Relaxed surfaces of Pd2TiO6 (P2/m)

Miller indices refer to the conventional cell with roughly a = 6.4 Å, b = 3.0 Å, c = 10.1 Å, beta = 106.8°. A slab's termination, or an adsorbate's site, needn't be the most stable one. Unless it was free, the lattice is the bulk crystal's, which may come from another functional.

A (001) slab (24 O, 8 Pd and 4 Ti atoms), relaxed in r2SCAN:
36
Lattice="3.0476 0 0 0 6.4057 0 0 0 33.2688" pbc="T T F"
O 1.524 3.261 7.298
O 0 1.098 8.302
Pd 0 3.127 8.523
O 0 5.133 8.572
Ti 1.524 6.362 8.722
O 1.524 2.808 9.806
O 1.524 0.094 10.534
O 0 4.446 11.435
Pd 0 0.002 11.83
Pd 1.524 3.197 11.758
O 0 1.97 12.12
O 1.524 6.316 13.075
O 1.524 3.594 13.727
O 0 1.374 14.915
Pd 0 3.356 14.975
Ti 1.524 0.152 15.082
O 0 5.348 15.127
O 1.524 3.265 16.264
O 1.524 0.293 17.005
O 0 4.615 18.142
Ti 1.524 3.406 18.187
Pd 0 0.202 18.294
O 0 2.184 18.354
O 1.524 6.37 19.541
O 1.524 3.648 20.194
O 0 1.588 21.148
Pd 0 3.556 21.439
Pd 1.524 0.361 21.511
O 0 5.518 21.834
O 1.524 3.464 22.735
O 1.524 0.75 23.462
Ti 1.524 3.602 24.547
Pd 0 0.431 24.746
O 0 4.83 24.697
O 0 2.46 24.967
O 1.524 0.297 25.971

A (20-1) slab (48 O, 16 Pd and 8 Ti atoms), relaxed in r2SCAN:
72
Lattice="3.0476 0 0 0 19.3058 0 0 0 26.8112" pbc="T T F"
O 0 3.267 7.38
O 0 9.24 7.471
O 0 15.998 7.459
O 1.524 11.535 8.207
O 1.524 5.331 8.269
O 1.524 18.065 8.339
Ti 1.524 3.269 8.418
O 1.524 1.255 8.452
O 1.524 14.012 8.494
Ti 1.524 16.052 8.494
Pd 0 0.002 8.591
Pd 0 12.75 8.566
Pd 0 6.506 8.708
Pd 1.524 9.594 8.673
O 1.524 7.692 9.123
O 0 3.333 9.783
O 0 9.96 9.913
O 0 16.115 9.867
O 0 12.702 10.513
O 0 18.889 10.51
O 0 6.162 10.609
O 1.524 1.847 11.377
Pd 0 3.093 11.704
O 1.524 14.731 11.681
O 1.524 8.273 11.767
Pd 0 9.554 11.848
Ti 1.524 12.783 11.808
Pd 0 16.008 11.794
Pd 1.524 19.202 11.756
O 1.524 4.351 11.922
Ti 1.524 6.328 11.89
O 1.524 10.819 11.966
O 1.524 17.24 12.096
O 0 0.164 13.003
O 0 6.37 13.048
O 0 12.84 12.955
O 0 2.93 13.763
O 0 9.135 13.808
O 0 15.766 13.856
O 1.524 11.365 14.716
O 1.524 17.786 14.845
Ti 1.524 2.971 14.921
O 1.524 4.948 14.889
O 1.524 1.026 15.044
Pd 0 12.597 15.018
Ti 1.524 15.822 15.003
Pd 0 19.052 14.963
Pd 0 6.206 15.107
Pd 1.524 9.403 15.056
O 1.524 13.874 15.13
O 1.524 7.452 15.434
O 0 3.137 16.202
O 0 9.716 16.301
O 0 15.903 16.298
O 0 12.49 16.944
O 0 18.645 16.899
O 0 5.967 17.028
O 1.524 1.607 17.688
Pd 0 2.793 18.103
Pd 1.524 19.011 18.139
Pd 0 9.297 18.22
Pd 0 15.855 18.245
Ti 1.524 12.553 18.318
O 1.524 14.593 18.317
Ti 1.524 6.03 18.393
O 1.524 8.044 18.359
O 1.524 3.969 18.542
O 1.524 10.54 18.472
O 1.524 17.07 18.605
O 0 0.06 19.34
O 0 6.032 19.432
O 0 12.607 19.352

A (100) slab (24 O, 8 Pd and 4 Ti atoms), relaxed in r2SCAN with the first 17 atoms held:
36
Lattice="3.0476 0 0 0 10.0579 0 0 0 27.3563" pbc="T T F"
O 0 4.407 11.591
O 1.524 9.215 11.651
O 0 1.575 11.806
Pd 0 7.948 11.753
O 1.524 6.698 12.018
Ti 1.524 4.864 12.742
O 1.524 3.053 13.494
O 0 8.364 13.707
Pd 0 1.814 13.785
O 0 5.322 13.863
O 1.524 0.575 14.076
Ti 1.524 8.821 14.828
O 1.524 6.987 15.552
O 0 2.052 15.764
Pd 0 5.738 15.817
O 1.524 4.47 15.919
O 0 9.278 15.979
O 1.524 1.19 7.258
O 0 6.597 7.612
Pd 0 0.06 7.693
O 1.524 8.848 7.827
Ti 1.524 7.008 8.566
O 1.524 5.047 9.203
O 0 0.198 9.645
O 1.524 2.624 9.741
Pd 0 3.893 9.685
O 0 7.461 9.873
Pd 1.524 0.903 10.717
Pd 1.524 2.753 16.864
O 0 6.206 17.696
O 1.524 1.042 17.886
Pd 0 9.858 17.92
O 0 3.295 17.98
O 1.524 8.656 18.434
Ti 1.524 6.839 18.895
O 0 6.813 19.951

A (101) slab (36 O, 12 Pd and 6 Ti atoms), relaxed in r2SCAN with the first 18 atoms held:
54
Lattice="3.0476 0 0 0 13.3671 0 0 0 27.9142" pbc="T T F"
O 0 5.73 11.973
O 0 10.216 12.034
O 0 1.121 12.139
Pd 1.524 2.217 12.802
Ti 1.524 6.665 12.785
Ti 1.524 11.137 12.819
O 0 3.313 13.465
O 0 7.586 13.57
O 0 12.072 13.631
O 1.524 5.401 14.285
O 1.524 9.841 14.305
O 1.524 1.095 14.439
Pd 0 0.016 15.112
Pd 0 4.434 15.113
Pd 0 8.853 15.114
O 1.524 7.774 15.788
O 1.524 3.468 15.941
O 1.524 12.395 15.922
O 0 1.596 7.239
O 0 6.106 7.284
O 0 10.304 7.267
Ti 1.524 2.097 8.175
Ti 1.524 6.614 8.215
Pd 1.524 11.097 8.19
O 0 12.229 8.818
O 0 3.246 8.887
O 0 7.76 8.938
O 1.524 0.924 9.612
O 1.524 5.396 9.618
O 1.524 10.022 9.818
Pd 0 4.407 10.451
Pd 0 8.936 10.47
Pd 0 13.339 10.469
O 1.524 3.32 11.123
O 1.524 7.927 11.255
O 1.524 12.395 11.297
O 0 10.176 16.616
O 0 1.287 16.667
O 0 5.563 16.763
Pd 1.524 6.657 17.432
Ti 1.524 11.062 17.432
Ti 1.524 2.182 17.451
O 0 7.766 18.072
O 0 3.163 18.243
O 0 12.06 18.198
O 1.524 0.959 18.945
O 1.524 9.876 18.92
O 1.524 5.584 19.084
Pd 0 4.462 19.703
Pd 0 8.835 19.722
Pd 0 13.285 19.714
O 1.524 3.635 20.596
O 1.524 12.49 20.62
O 1.524 8.089 20.67
